Relaxed crystal structures

Fe3InSn2 (P6/mmm), relaxed in r2SCAN:
{"group": "P6/mmm", "cell": {"a": 5.314, "c": 4.447}, "sites": [["Fe", "3f", 0.5, 0, 0], ["In", "1a", 0, 0, 0], ["Sn", "2d", "1/3", "2/3", 0.5]]}
